Relaxed point defects in Ca5MgO6 (C2/m)

Each is one defect in a periodic cell, named by the atoms that it adds and removes. Nearby atoms may have rearranged, and its site needn't be the most stable one. Unless it was free, the lattice is the bulk crystal's, which may come from another functional.

Ca in place of one O atom (Ca31Mg6O35, charge -2), loosely relaxed in r2SCAN:
72
Lattice="-8.6562 -5.0009 0.0057 -8.6562 5.0009 0.0057 3.8328 0 -10.8677" pbc="T T T"
Ca -7.668 -3.354 -10.841
Ca -13.428 -0.003 -10.751
Ca -7.672 3.352 -10.846
O -3.748 3.19 -9.65
O -3.737 -3.21 -9.632
O -0.919 -1.559 -9.47
O -6.698 -1.526 -9.485
O -3.92 -0.003 -9.479
O 1.858 -0.006 -9.526
O -6.704 1.526 -9.491
O -0.92 1.564 -9.471
O -9.744 0.001 -9.429
Ca -5.573 -3.051 -8.271
Ca -5.56 3.043 -8.289
Ca -2.857 -1.65 -8.151
Mg -0.267 0.011 -8.201
Ca -8.65 -1.668 -8.135
Mg -11.475 0.037 -8.088
Mg -5.75 -0.004 -8.116
Ca -8.646 1.671 -8.14
Ca -2.855 1.658 -8.15
Ca 2.263 -0.013 -7.309
O -4.78 -1.475 -6.864
O -7.581 -0.004 -6.854
O -4.791 1.455 -6.878
O -7.886 -3.4 -6.846
O -10.579 -1.628 -6.795
O -1.849 0.002 -6.847
O -10.585 1.608 -6.812
O -7.885 3.381 -6.829
Ca -6.669 -1.757 -5.46
Ca -6.67 1.742 -5.47
Ca -3.876 -3.33 -5.403
Ca -12.526 -1.651 -5.397
Ca -0.978 -1.66 -5.397
Ca -9.573 -0.003 -5.423
Ca -3.841 0.003 -5.402
Ca -0.975 1.652 -5.399
Ca -15.45 -0.005 -5.009
O -8.584 -1.593 -4.018
O -2.841 -1.572 -3.99
O -11.614 0.006 -4
O -5.842 0.001 -4.027
O -8.587 1.602 -4.023
O -2.844 1.579 -3.995
O -0.178 -0.001 -3.888
O -5.684 -3.397 -3.805
O -5.668 3.412 -3.804
Mg -7.648 0 -2.796
Ca -10.578 -1.673 -2.722
Ca -4.787 -1.648 -2.697
Mg -13.436 0.006 -2.651
Mg -1.9 -0.002 -2.667
Ca -10.577 1.673 -2.723
Ca -4.784 1.652 -2.698
Ca -7.695 -3.312 -2.641
Ca -7.694 3.31 -2.642
O -9.535 -0.005 -1.462
O -9.652 -3.388 -1.357
O -12.496 -1.607 -1.353
O -6.756 -1.551 -1.417
O -15.284 0 -1.357
O -3.733 0.004 -1.376
O -6.758 1.546 -1.429
O -12.499 1.595 -1.363
O -9.653 3.393 -1.364
Ca -8.634 -1.61 -0.06
Ca -8.639 1.601 -0.066
Ca -14.39 -1.669 -0.014
Ca -11.528 -0.002 -0.005
Ca -5.771 0.001 -0.026
Ca -14.389 1.673 -0.015

Ca in place of one O atom (Ca31Mg6O35, charge -4), loosely relaxed in r2SCAN:
72
Lattice="-8.6562 -5.0009 0.0057 -8.6562 5.0009 0.0057 3.8328 0 -10.8677" pbc="T T T"
Ca -13.468 0.002 -10.853
Ca -10.593 -1.672 -10.827
Ca -4.82 -1.615 -10.751
O -6.886 -1.7 -9.735
O -3.736 0.126 -9.7
O -3.783 -3.451 -9.491
O -0.891 -1.583 -9.547
O -9.712 0.012 -9.477
O 1.791 -0.033 -9.51
O -6.689 1.574 -9.458
O -0.928 1.594 -9.494
O -3.822 3.409 -9.474
Ca -5.857 -3.413 -8.215
Ca -2.781 -1.634 -8.22
Ca -8.717 1.705 -8.15
Ca -8.605 -1.652 -8.139
Mg -11.556 0.023 -8.114
Mg -0.022 0.038 -8.138
Mg -5.887 0.181 -8.124
Ca -2.922 1.63 -8.136
Ca -5.776 3.384 -8.141
O -7.824 -3.467 -6.889
O -13.32 -0.019 -6.881
O -1.739 0.046 -6.899
O -10.641 1.553 -6.863
O -7.754 3.435 -6.863
O -10.611 -1.605 -6.822
O -7.873 0.137 -6.803
O -4.851 1.848 -6.787
Ca -4.702 -1.843 -6.703
Ca -6.676 -4.933 -5.458
Ca -1.022 -1.643 -5.463
Ca -6.73 1.61 -5.45
Ca -6.753 -1.677 -5.389
Ca -12.49 -1.646 -5.415
Ca -9.64 0.005 -5.418
Ca -3.827 0.022 -5.381
Ca -0.958 1.658 -5.446
Ca -12.447 1.536 -5.242
O -8.651 -1.584 -3.975
O -0.096 0.017 -4.017
O -8.638 1.6 -4.007
O -2.811 1.61 -3.994
O -5.727 3.403 -4.029
O -2.725 -1.569 -3.89
O -11.617 -0.079 -3.877
O -5.96 0.047 -3.908
O -5.745 -3.592 -3.806
Ca -4.812 -1.695 -2.815
Ca -4.814 1.663 -2.75
Ca -7.688 3.345 -2.758
Ca -7.702 -3.343 -2.698
Ca -10.561 -1.694 -2.662
Mg -13.485 -0.06 -2.681
Mg -7.7 -0.008 -2.72
Mg -1.907 -0.018 -2.724
Ca -10.56 1.659 -2.688
O -3.742 -0.019 -1.473
O -9.658 -3.456 -1.391
O -12.6 -1.6 -1.413
O -6.79 -1.616 -1.394
O -15.329 -0.04 -1.352
O -9.51 0.008 -1.388
O -12.533 1.594 -1.375
O -6.759 1.643 -1.428
O -9.625 3.404 -1.374
Ca -5.731 0.006 -0.077
Ca -5.779 -3.342 -0.026
Ca -2.878 -1.663 -0.044
Ca -11.565 -0.014 -0.025
Ca -2.913 1.613 -0.046
Ca -8.617 1.676 -0.025

Ca in place of one O atom (Ca31Mg6O35, charge +3, atomic moments summing to 0.3 μB), relaxed in r2SCAN:
72
Lattice="-8.6562 -5.0009 0.0057 -8.6562 5.0009 0.0057 3.8328 0 -10.8677" pbc="T T T"
Ca 0.945 1.605 -10.852
Ca -10.582 1.635 -10.838
Ca -7.702 3.334 -10.849
Ca -1.933 3.306 -10.823
Ca -4.805 4.964 -10.819
Mg -5.763 -0.052 -10.113
O -6.66 -1.612 -9.49
O -3.965 -0.049 -9.465
O -6.657 1.514 -9.479
O -3.806 -3.425 -9.424
O -0.907 -1.632 -9.449
O -9.742 -0.021 -9.4
O 1.836 -0.046 -9.423
O -0.919 1.564 -9.432
O -3.809 3.376 -9.433
Ca -5.804 -3.456 -8.165
Ca -2.773 -1.71 -8.164
Ca -8.689 -1.699 -8.089
Mg -11.532 -0.017 -8.074
Mg 0 -0.03 -8.128
Ca -8.677 1.64 -8.082
Ca -2.854 1.666 -8.095
Ca -5.753 3.323 -8.088
Ca -5.774 0.013 -7.692
O -7.7 -3.389 -6.796
O -10.614 -1.61 -6.778
O -13.358 0.007 -6.816
O -1.858 -0.034 -6.813
O -10.635 1.586 -6.786
O -7.725 3.366 -6.808
O -7.705 -0.033 -6.664
O -4.779 1.651 -6.645
Ca -12.474 -1.649 -5.361
Ca -0.951 1.635 -5.399
Ca -9.606 3.323 -5.39
Ca -6.722 4.978 -5.436
Ca -9.634 -0.016 -5.341
Ca -12.447 1.564 -5.316
Ca -6.752 1.693 -5.282
Ca -6.838 -1.716 -5.239
Ca -3.72 0.055 -5.236
O -5.72 -3.435 -4.023
O -2.816 -1.636 -3.997
O -5.826 -0.034 -4.016
O -0.067 -0.022 -4.018
O -2.785 1.599 -3.952
O -5.716 3.419 -3.991
O -8.623 -1.6 -3.909
O -11.625 -0.022 -3.913
O -8.604 1.548 -3.917
Mg -13.507 -0.032 -2.754
Ca -7.667 -3.415 -2.726
Ca -4.777 -1.692 -2.69
Mg -7.612 -0.013 -2.699
Ca -4.782 1.652 -2.682
Ca -7.667 3.357 -2.727
Ca -10.573 -1.69 -2.632
Mg -1.879 -0.019 -2.649
Ca -10.565 1.65 -2.644
O -9.632 -3.48 -1.371
O -12.573 -1.66 -1.363
O -6.729 -1.625 -1.405
O -3.739 -0.027 -1.383
O -12.569 1.604 -1.374
O -6.735 1.569 -1.401
O -9.634 3.419 -1.375
O -15.294 -0.023 -1.35
O -9.565 -0.025 -1.156
Ca -8.482 -1.996 -0.137
Ca -11.897 -0.026 -0.081
Ca -8.492 1.927 -0.12
Ca -5.74 -0.024 0.004

Ca in place of one O atom (Ca31Mg6O35, charge -1, atomic moments summing to 0.5 μB), relaxed in r2SCAN:
72
Lattice="-8.6562 -5.0009 0.0057 -8.6562 5.0009 0.0057 3.8328 0 -10.8677" pbc="T T T"
Ca -7.676 -3.351 -10.852
Ca -7.676 3.35 -10.853
Ca -13.428 -0.004 -10.776
O -3.752 -3.217 -9.63
O -3.755 3.204 -9.638
O -0.918 -1.56 -9.464
O -6.693 -1.53 -9.487
O -3.926 -0.002 -9.466
O 1.857 -0.002 -9.5
O -6.698 1.535 -9.489
O -0.917 1.565 -9.464
O -9.745 0.001 -9.419
Ca -5.557 -3.03 -8.294
Ca -5.54 3.025 -8.301
Ca -2.853 -1.654 -8.152
Mg -0.294 0.005 -8.231
Ca -2.848 1.655 -8.153
Ca -8.646 -1.664 -8.135
Mg -11.462 0.023 -8.089
Mg -5.753 -0.001 -8.123
Ca -8.643 1.668 -8.138
Ca 2.208 -0.011 -7.309
O -4.798 -1.495 -6.855
O -1.838 0.001 -6.854
O -4.799 1.485 -6.861
O -7.836 -3.375 -6.815
O -10.586 -1.626 -6.798
O -7.58 0 -6.849
O -10.589 1.612 -6.806
O -7.847 3.369 -6.808
Ca -6.686 1.706 -5.451
Ca -12.515 -1.656 -5.391
Ca -6.686 -1.703 -5.447
Ca -0.976 -1.663 -5.4
Ca -9.584 -0.001 -5.42
Ca -3.835 0 -5.404
Ca -12.522 1.658 -5.392
Ca -0.973 1.659 -5.399
Ca -15.464 0 -4.95
O -8.583 -1.599 -4.027
O -2.842 -1.588 -4.011
O -11.613 0 -4.011
O -5.838 0 -4.03
O -8.584 1.6 -4.026
O -2.842 1.586 -4.014
O -0.163 -0.002 -3.899
O -5.691 -3.402 -3.839
O -5.682 3.41 -3.832
Mg -7.649 0.001 -2.781
Ca -10.576 -1.673 -2.72
Ca -4.784 -1.652 -2.697
Mg -1.9 -0.003 -2.668
Ca -10.576 1.669 -2.719
Ca -4.783 1.653 -2.699
Ca -7.7 -3.298 -2.624
Mg -13.431 0 -2.639
Ca -7.7 3.297 -2.627
O -9.532 -0.005 -1.465
O -9.653 -3.396 -1.36
O -12.502 -1.6 -1.364
O -6.755 -1.551 -1.421
O -15.286 0.001 -1.366
O -3.728 0.002 -1.386
O -6.756 1.546 -1.429
O -12.505 1.592 -1.37
O -9.653 3.395 -1.364
Ca -8.632 -1.601 -0.067
Ca -8.635 1.597 -0.071
Ca -14.388 -1.668 -0.01
Ca -11.529 0 -0.006
Ca -5.768 0.001 -0.033
Ca -14.388 1.67 -0.011

Mg in place of one O atom (Ca30Mg7O35, charge +2), relaxed in r2SCAN:
72
Lattice="-8.6562 -5.0009 0.0057 -8.6562 5.0009 0.0057 3.8328 0 -10.8677" pbc="T T T"
Ca -10.588 1.637 -10.851
Ca -10.592 -1.67 -10.836
Ca -4.819 4.98 -10.809
O -6.722 -1.63 -9.61
O -3.916 -0.011 -9.591
O -3.824 -3.389 -9.459
O -0.921 -1.614 -9.473
O -6.694 1.559 -9.549
O -0.932 1.577 -9.46
O -3.823 3.369 -9.456
O -9.709 -0.01 -9.434
O 1.806 -0.027 -9.431
Mg -5.766 -0.06 -8.944
Ca -5.809 -3.376 -8.183
Ca -2.839 -1.673 -8.191
Mg -0.017 -0.013 -8.172
Ca -8.653 -1.676 -8.137
Mg -11.54 -0.005 -8.117
Ca -8.648 1.641 -8.132
Ca -2.89 1.65 -8.147
Ca -5.772 3.298 -8.133
O -1.794 -0.012 -6.854
O -7.726 -3.397 -6.804
O -10.612 -1.608 -6.813
O -13.378 0.011 -6.844
O -10.634 1.597 -6.817
O -7.725 3.37 -6.811
O -7.614 -0.006 -6.702
O -4.831 1.621 -6.705
Mg -5.67 -0.118 -6.481
Ca -6.726 4.982 -5.452
Ca -9.605 -3.34 -5.424
Ca -12.491 -1.637 -5.407
Ca -9.637 -0.005 -5.393
Ca -12.478 1.593 -5.37
Ca -9.595 3.318 -5.428
Ca -6.818 1.82 -5.276
Ca -6.916 -1.876 -5.195
Ca -3.486 0.048 -5.241
O -5.675 -0.064 -4.38
O -5.747 -3.456 -4.01
O -2.795 -1.649 -4.013
O -11.642 -0.006 -3.982
O -0.089 -0.009 -4.028
O -8.628 1.569 -3.965
O -2.789 1.66 -3.986
O -5.739 3.425 -4.009
O -8.674 -1.592 -3.936
Ca -7.71 -3.405 -2.663
Ca -10.613 -1.674 -2.673
Ca -4.8 -1.679 -2.744
Mg -13.501 -0.022 -2.719
Ca -10.597 1.666 -2.688
Ca -4.806 1.655 -2.737
Ca -7.698 3.359 -2.683
Mg -7.847 -0.005 -2.61
Mg -1.855 -0.017 -2.603
O -6.774 -1.579 -1.476
O -3.751 -0.018 -1.454
O -6.772 1.547 -1.471
O -9.658 -3.458 -1.378
O -12.596 -1.628 -1.41
O -15.316 -0.017 -1.363
O -9.545 -0.005 -1.378
O -12.58 1.601 -1.41
O -9.653 3.422 -1.381
Ca -8.616 -1.752 -0.114
Ca -11.641 -0.016 -0.101
Ca -8.615 1.717 -0.093
Ca -2.894 -1.662 -0.01
Ca -5.756 -0.015 -0.038
Ca -2.907 1.619 -0.013

Mg in place of one O atom (Ca30Mg7O35, charge +4), relaxed in r2SCAN:
72
Lattice="-8.6562 -5.0009 0.0057 -8.6562 5.0009 0.0057 3.8328 0 -10.8677" pbc="T T T"
Ca -4.847 -1.774 -10.852
Ca -1.958 3.306 -10.854
Ca -4.789 4.968 -10.823
O -6.884 -1.724 -9.674
O -6.788 1.6 -9.621
O -0.935 -1.606 -9.506
O 1.79 -0.038 -9.453
O -1.006 1.511 -9.483
O -3.831 3.3 -9.468
O -3.804 -3.406 -9.432
O -9.716 -0.013 -9.441
Mg -6.37 -0.101 -8.85
O -4.502 -0.398 -8.455
Ca -5.846 -3.431 -8.261
Ca -8.746 -1.757 -8.196
Ca -2.713 -1.761 -8.162
Mg -0.029 -0.021 -8.204
Ca -8.662 1.666 -8.163
Mg -11.535 0.012 -8.112
Ca -2.901 1.658 -8.076
Ca -5.763 3.32 -8.128
O -7.278 -0.091 -7.047
O -1.739 -0.038 -6.858
O -13.358 0.092 -6.857
O -7.685 -3.377 -6.838
O -10.568 -1.605 -6.789
O -10.596 1.577 -6.787
O -7.694 3.314 -6.804
Mg -5.344 0.096 -6.742
O -4.718 1.846 -6.622
Ca -6.711 4.983 -5.462
Ca -9.537 -3.325 -5.413
Ca -12.444 -1.577 -5.37
Ca -9.627 -0.007 -5.362
Ca -9.522 3.289 -5.404
Ca -6.902 -1.805 -5.314
Ca -12.425 1.549 -5.304
Ca -6.721 1.787 -5.308
Ca -3.3 0.09 -5.186
O -5.449 -0.215 -4.749
O -5.748 -3.419 -4.079
O -2.768 -1.704 -4.057
O -11.551 0.009 -3.971
O -0.095 -0.007 -4.01
O -8.539 1.513 -3.968
O -5.727 3.428 -4.01
O -8.598 -1.557 -3.95
O -2.72 1.68 -3.925
Ca -4.788 -1.691 -2.821
Ca -4.77 1.694 -2.761
Ca -7.685 -3.373 -2.673
Mg -13.542 -0.022 -2.705
Ca -10.567 1.677 -2.683
Ca -7.674 3.345 -2.688
Ca -10.564 -1.669 -2.645
Mg -1.784 0.018 -2.587
Mg -7.895 -0.017 -2.511
O -12.618 -1.645 -1.454
O -3.757 -0.032 -1.517
O -12.609 1.607 -1.477
O -6.808 -1.553 -1.409
O -15.301 -0.019 -1.384
O -6.792 1.503 -1.425
O -9.632 3.412 -1.377
O -9.621 -3.442 -1.339
O -9.538 -0.01 -1.283
Ca -11.721 -0.02 -0.2
Ca -5.624 -0.033 -0.152
Ca -2.927 1.593 -0.06
Ca -8.694 1.752 -0.05
Ca -2.895 -1.67 -0.046
Ca -14.433 1.635 -0.013

Mg in place of one O atom (Ca30Mg7O35, charge -2, atomic moments summing to 0.8 μB), loosely relaxed in r2SCAN:
72
Lattice="-8.6562 -5.0009 0.0057 -8.6562 5.0009 0.0057 3.8328 0 -10.8677" pbc="T T T"
Ca -10.592 -1.667 -10.837
Ca -4.811 -1.636 -10.788
O -6.861 -1.682 -9.677
O -3.782 0.094 -9.639
O -3.789 -3.438 -9.521
O -0.871 -1.615 -9.54
O 1.793 -0.071 -9.502
O -9.712 0.008 -9.472
O -6.691 1.566 -9.475
O -0.928 1.584 -9.491
O -3.816 3.404 -9.464
Ca -5.873 -3.464 -8.278
Ca -2.724 -1.671 -8.275
Mg -5.886 0.162 -8.278
Ca -8.648 -1.667 -8.152
Ca -2.896 1.643 -8.15
Mg -11.561 0.015 -8.126
Mg -0.014 0.017 -8.148
Ca -8.683 1.664 -8.147
Ca -5.774 3.328 -8.141
O -7.818 -3.449 -6.881
O -13.344 -0.082 -6.879
O -1.757 0.042 -6.89
O -10.597 1.523 -6.856
O -10.606 -1.623 -6.805
Mg -4.862 -1.578 -6.77
O -7.781 0.057 -6.801
O -4.82 1.744 -6.774
O -7.75 3.41 -6.848
Ca -6.704 -4.954 -5.462
Ca -1.023 -1.654 -5.456
Ca -12.491 -1.654 -5.41
Ca -9.637 -0.005 -5.405
Ca -6.735 1.631 -5.433
Ca -0.955 1.658 -5.428
Ca -6.912 -1.623 -5.299
Ca -3.724 0.132 -5.29
Ca -12.468 1.503 -5.329
O -0.068 0.023 -4.035
O -8.649 1.606 -4.03
O -5.727 3.399 -4.045
O -5.753 -3.569 -3.863
O -8.674 -1.601 -3.936
O -2.687 -1.516 -3.855
O -11.604 -0.045 -3.93
O -5.991 0.089 -3.871
O -2.801 1.651 -3.949
Ca -4.814 -1.673 -2.852
Ca -7.692 3.342 -2.755
Ca -7.706 -3.356 -2.667
Ca -10.572 -1.671 -2.658
Mg -13.496 -0.029 -2.683
Mg -7.705 0.026 -2.657
Mg -1.888 -0.014 -2.67
Ca -10.553 1.673 -2.689
Ca -4.83 1.692 -2.704
O -3.75 -0.01 -1.455
O -9.656 -3.448 -1.367
O -12.59 -1.587 -1.402
O -6.78 -1.615 -1.393
O -15.316 -0.041 -1.372
O -9.509 0.016 -1.378
O -12.534 1.594 -1.407
O -6.773 1.639 -1.399
O -9.616 3.399 -1.365
Ca -2.886 -1.667 -0.059
Ca -5.736 -0.001 -0.075
Ca -11.574 -0.01 -0.037
Ca -14.416 1.645 -0.047
Ca -2.919 1.622 -0.046
Ca -8.618 1.678 -0.027
Ca -8.629 4.98 -0.006

Mg in place of one O atom (Ca30Mg7O35, charge -4), loosely relaxed in r2SCAN:
72
Lattice="-8.6562 -5.0009 0.0057 -8.6562 5.0009 0.0057 3.8328 0 -10.8677" pbc="T T T"
Ca -10.603 -1.661 -10.83
Ca -13.462 -0.006 -10.843
O -6.803 -1.599 -9.668
O -3.838 0.109 -9.65
O -0.842 -1.601 -9.559
O -3.775 -3.428 -9.51
O -9.704 0.008 -9.475
O 1.813 -0.04 -9.478
O -6.684 1.573 -9.5
O -0.916 1.594 -9.477
O -3.815 3.424 -9.45
Mg -5.792 0.062 -8.54
Ca -2.674 -1.67 -8.282
Ca -5.826 -3.388 -8.247
Ca -8.651 -1.636 -8.126
Mg -11.558 0.028 -8.108
Mg 0.019 0.039 -8.146
Ca -2.903 1.65 -8.135
Ca -8.673 1.651 -8.141
Ca -5.766 3.338 -8.131
O -7.788 -3.417 -6.865
O -13.365 -0.056 -6.855
O -1.717 0.049 -6.919
O -10.595 1.515 -6.871
O -7.748 3.418 -6.861
O -10.637 -1.616 -6.814
Mg -4.887 -1.47 -6.758
O -4.787 1.74 -6.757
O -7.937 0.06 -6.724
Ca -6.707 -4.97 -5.458
Ca -1.043 -1.655 -5.468
Ca -6.748 1.584 -5.466
Ca -12.503 -1.648 -5.399
Ca -9.706 0.004 -5.366
Ca -0.991 1.649 -5.428
Ca -7.023 -1.654 -5.276
Ca -3.763 0.129 -5.284
Ca -12.461 1.526 -5.303
O -0.083 0.015 -4.038
O -8.655 1.604 -4.005
O -5.74 3.404 -4.033
O -5.773 -3.564 -3.86
O -8.721 -1.575 -3.864
O -2.737 -1.514 -3.876
O -11.641 -0.064 -3.893
O -6.013 0.077 -3.878
O -2.796 1.645 -3.935
Ca -4.835 -1.667 -2.832
Ca -7.697 3.345 -2.765
Ca -7.719 -3.362 -2.668
Mg -13.512 -0.028 -2.694
Mg -7.732 0.032 -2.68
Mg -1.907 -0.008 -2.68
Ca -10.575 1.685 -2.694
Ca -4.839 1.68 -2.72
Ca -10.605 -1.676 -2.62
O -9.671 -3.456 -1.372
O -12.616 -1.583 -1.389
O -6.781 -1.598 -1.405
O -15.328 -0.04 -1.369
O -9.525 0.036 -1.381
O -3.756 0.011 -1.443
O -12.559 1.593 -1.425
O -6.783 1.635 -1.404
O -9.629 3.434 -1.395
Ca -2.87 -1.648 -0.061
Ca -11.589 0.012 -0.067
Ca -5.742 0.008 -0.063
Ca -8.627 1.714 -0.055
Ca -8.628 -1.653 0.005
Ca -2.906 1.649 -0.018
Ca -14.415 1.652 -0.042

Mg in place of one O atom (Ca30Mg7O35, charge +3, atomic moments summing to 0.3 μB), loosely relaxed in r2SCAN:
72
Lattice="-8.6562 -5.0009 0.0057 -8.6562 5.0009 0.0057 3.8328 0 -10.8677" pbc="T T T"
Ca -4.83 -1.74 -10.859
Ca -1.959 3.31 -10.856
Ca -4.8 4.966 -10.817
O -6.857 -1.712 -9.662
O -6.839 1.638 -9.647
O -0.955 -1.604 -9.479
O -0.973 1.53 -9.471
O -3.819 -3.396 -9.428
O -9.711 -0.02 -9.439
O 1.797 -0.045 -9.433
O -3.82 3.336 -9.449
O -4.363 -0.109 -8.963
Mg -6.325 -0.043 -8.931
Ca -5.834 -3.436 -8.211
Ca -8.707 -1.745 -8.178
Ca -2.791 -1.722 -8.157
Mg -0.02 -0.034 -8.176
Ca -8.681 1.674 -8.166
Mg -11.534 -0.005 -8.108
Ca -2.872 1.668 -8.097
Ca -5.761 3.292 -8.123
O -7.168 -0.084 -7.096
Mg -5.203 -0.072 -6.89
O -7.705 -3.39 -6.818
O -10.562 -1.593 -6.789
O -13.363 0.025 -6.846
O -1.793 -0.034 -6.831
O -10.593 1.571 -6.799
O -7.709 3.329 -6.817
O -4.679 1.72 -6.619
Ca -9.551 -3.334 -5.404
Ca -12.456 -1.607 -5.371
Ca -6.698 1.714 -5.351
Ca -9.544 3.294 -5.403
Ca -6.722 4.973 -5.445
Ca -6.826 -1.764 -5.306
Ca -9.662 -0.01 -5.342
Ca -12.45 1.578 -5.338
Ca -3.403 0.072 -5.125
O -5.557 -0.094 -4.447
O -5.746 -3.43 -4.057
O -2.763 -1.69 -4.002
O -8.598 -1.57 -3.972
O -11.573 0.001 -3.973
O -0.084 -0.017 -4.004
O -8.554 1.521 -3.991
O -5.733 3.411 -4.021
O -2.72 1.669 -3.913
Ca -4.806 -1.688 -2.771
Ca -4.807 1.657 -2.754
Ca -7.689 -3.374 -2.677
Mg -13.538 -0.026 -2.723
Ca -10.566 1.671 -2.668
Ca -7.682 3.324 -2.689
Ca -10.567 -1.677 -2.643
Mg -7.855 -0.014 -2.557
Mg -1.789 0 -2.59
O -12.619 -1.648 -1.451
O -3.78 -0.027 -1.469
O -12.615 1.598 -1.462
O -6.801 -1.568 -1.403
O -15.307 -0.023 -1.382
O -6.796 1.515 -1.404
O -9.632 3.406 -1.362
O -9.627 -3.45 -1.345
O -9.538 -0.012 -1.317
Ca -11.732 -0.022 -0.206
Ca -5.681 -0.028 -0.088
Ca -2.906 -1.654 -0.04
Ca -14.443 1.634 0
Ca -2.921 1.592 -0.046
Ca -8.666 1.692 0.003

Mg in place of one O atom (Ca30Mg7O35, charge -1, atomic moments summing to 0.4 μB), loosely relaxed in r2SCAN:
72
Lattice="-8.6562 -5.0009 0.0057 -8.6562 5.0009 0.0057 3.8328 0 -10.8677" pbc="T T T"
Ca -10.594 -1.663 -10.831
Ca -4.816 -1.642 -10.815
O -6.835 -1.662 -9.656
O -3.831 0.073 -9.594
O -3.801 -3.428 -9.504
O -0.874 -1.606 -9.529
O 1.791 -0.075 -9.51
O -9.713 0.007 -9.466
O -6.708 1.589 -9.492
O -0.923 1.575 -9.471
O -3.818 3.406 -9.462
Ca -5.884 -3.502 -8.295
Ca -2.702 -1.69 -8.276
Mg -5.921 0.195 -8.321
Mg -0.01 0.001 -8.161
Ca -8.646 -1.667 -8.149
Mg -11.564 0.013 -8.123
Ca -2.898 1.65 -8.144
Ca -8.685 1.663 -8.146
Ca -5.771 3.333 -8.141
O -7.767 -3.431 -6.853
O -13.361 -0.065 -6.861
O -1.806 0.022 -6.859
O -7.757 3.419 -6.856
O -10.605 -1.623 -6.803
Mg -4.875 -1.534 -6.84
O -7.759 0.06 -6.807
O -10.603 1.541 -6.844
O -4.824 1.73 -6.78
Ca -6.716 -4.985 -5.448
Ca -9.602 -3.343 -5.424
Ca -12.492 -1.654 -5.417
Ca -0.999 -1.66 -5.444
Ca -9.633 -0.002 -5.415
Ca -6.73 1.631 -5.434
Ca -6.904 -1.637 -5.277
Ca -3.698 0.141 -5.254
Ca -12.45 1.491 -5.306
O -8.671 -1.608 -3.956
O -0.066 0.011 -4.034
O -8.636 1.603 -4.027
O -2.793 1.66 -3.956
O -5.728 3.401 -4.039
O -5.745 -3.51 -3.925
O -2.731 -1.528 -3.893
O -11.596 -0.053 -3.934
O -5.955 0.059 -3.907
Ca -4.811 -1.673 -2.785
Ca -7.703 -3.357 -2.676
Ca -10.568 -1.67 -2.651
Mg -13.496 -0.027 -2.689
Mg -7.696 0.026 -2.664
Mg -1.889 -0.019 -2.67
Ca -10.554 1.671 -2.692
Ca -4.829 1.692 -2.702
Ca -7.687 3.335 -2.747
O -9.654 -3.451 -1.375
O -12.592 -1.587 -1.402
O -6.776 -1.611 -1.392
O -15.31 -0.032 -1.384
O -9.506 0.018 -1.389
O -3.758 -0.008 -1.445
O -12.547 1.59 -1.411
O -6.769 1.627 -1.397
O -9.622 3.399 -1.379
Ca -2.884 -1.672 -0.055
Ca -11.577 -0.011 -0.045
Ca -5.751 0.004 -0.049
Ca -14.421 1.638 -0.038
Ca -2.914 1.633 -0.044
Ca -8.62 1.678 -0.027
Ca -8.629 4.975 -0.012
